Relaxed structures: Cmcm ZrSi2(010) on Pbam PbZrO3(001)

10 cells of ZrSi2(010) on 2 of PbZrO3(001), with [10-3] along [100]; the film is strained by +1.6% and +1.3% in the plane and −0.9% along its normal. The learned potential PET-MAD placed the film on the substrate, for up to three pairs of terminations. DFT then relaxed up to 6 Å on each side of the interface, with the rest of the substrate held and the rest of the film rigid, and the same atoms of each slab alone.

The strained slab of Cmcm ZrSi2(010) alone (80 Si and 40 Zr atoms), relaxed in r2SCAN+rVV10:
120
Lattice="11.761 0 0 0 11.8044 0 0 0 25.92" pbc="T T F"
Si 0.344 0.865 6.761
Si 8.577 2.046 6.761
Si 5.049 3.226 6.761
Si 1.52 4.406 6.756
Si 9.753 5.588 6.76
Si 6.224 6.767 6.765
Si 2.697 7.948 6.758
Si 10.93 9.128 6.763
Si 7.4 10.309 6.753
Si 3.872 11.49 6.761
Zr 6.225 0.865 7.228
Zr 2.696 2.046 7.228
Zr 10.929 3.227 7.228
Zr 7.401 4.407 7.228
Zr 3.872 5.587 7.228
Zr 0.345 6.767 7.228
Zr 8.576 7.949 7.228
Zr 5.049 9.129 7.228
Zr 1.521 10.309 7.228
Zr 9.752 11.489 7.228
Si 2.109 0.276 9.327
Si 7.989 0.276 9.332
Si 4.461 1.456 9.333
Si 10.341 1.456 9.327
Si 0.932 2.637 9.332
Si 6.814 2.637 9.327
Si 3.285 3.817 9.327
Si 9.165 3.817 9.332
Si 5.637 4.997 9.333
Si 11.518 4.998 9.327
Si 2.108 6.178 9.332
Si 7.989 6.178 9.327
Si 4.461 7.359 9.327
Si 10.341 7.359 9.333
Si 0.933 8.539 9.327
Si 6.813 8.539 9.332
Si 3.285 9.72 9.332
Si 9.166 9.719 9.327
Si 5.637 10.9 9.327
Si 11.517 10.899 9.333
Zr 0.344 0.866 11.458
Zr 8.577 2.046 11.458
Zr 5.049 3.226 11.458
Zr 1.52 4.407 11.458
Zr 9.753 5.587 11.458
Zr 6.225 6.768 11.458
Zr 2.696 7.948 11.458
Zr 10.929 9.129 11.458
Zr 7.401 10.309 11.458
Zr 3.873 11.489 11.458
Si 6.225 0.866 12.238
Si 2.697 2.046 12.238
Si 10.93 3.226 12.238
Si 7.401 4.407 12.238
Si 3.873 5.587 12.238
Si 0.345 6.768 12.238
Si 8.577 7.948 12.238
Si 5.049 9.129 12.238
Si 1.521 10.309 12.238
Si 9.754 11.489 12.238
Si 7.99 0.276 13.772
Si 4.462 1.456 13.772
Si 0.934 2.637 13.772
Si 9.166 3.817 13.772
Si 5.638 4.998 13.772
Si 2.11 6.178 13.772
Si 10.343 7.359 13.772
Si 6.814 8.539 13.772
Si 3.286 9.72 13.772
Si 11.519 10.9 13.772
Zr 2.11 0.277 14.551
Zr 10.342 1.457 14.551
Zr 6.814 2.637 14.551
Zr 3.286 3.818 14.551
Zr 11.518 4.998 14.551
Zr 7.99 6.179 14.551
Zr 4.462 7.359 14.551
Zr 0.933 8.54 14.551
Zr 9.166 9.72 14.551
Zr 5.638 10.9 14.551
Si 0.348 0.868 16.695
Si 6.225 0.868 16.696
Si 2.697 2.048 16.696
Si 8.581 2.048 16.695
Si 5.052 3.229 16.695
Si 10.929 3.229 16.696
Si 1.524 4.409 16.695
Si 7.401 4.409 16.696
Si 3.873 5.59 16.696
Si 9.757 5.59 16.695
Si 0.344 6.77 16.696
Si 6.228 6.77 16.695
Si 2.7 7.95 16.695
Si 8.577 7.951 16.696
Si 5.049 9.131 16.696
Si 10.933 9.131 16.695
Si 1.521 10.311 16.696
Si 7.404 10.311 16.695
Si 3.876 11.492 16.695
Si 9.753 11.492 16.696
Zr 7.987 0.274 18.803
Zr 4.459 1.455 18.803
Zr 0.93 2.635 18.803
Zr 9.163 3.815 18.803
Zr 5.635 4.996 18.803
Zr 2.107 6.176 18.803
Zr 10.339 7.357 18.803
Zr 6.811 8.537 18.803
Zr 3.283 9.718 18.803
Zr 11.515 10.898 18.803
Si 2.106 0.273 19.323
Si 10.339 1.454 19.323
Si 6.811 2.634 19.323
Si 3.282 3.814 19.323
Si 11.515 4.995 19.323
Si 7.987 6.175 19.323
Si 4.458 7.356 19.323
Si 0.93 8.536 19.323
Si 9.163 9.717 19.323
Si 5.635 10.897 19.323
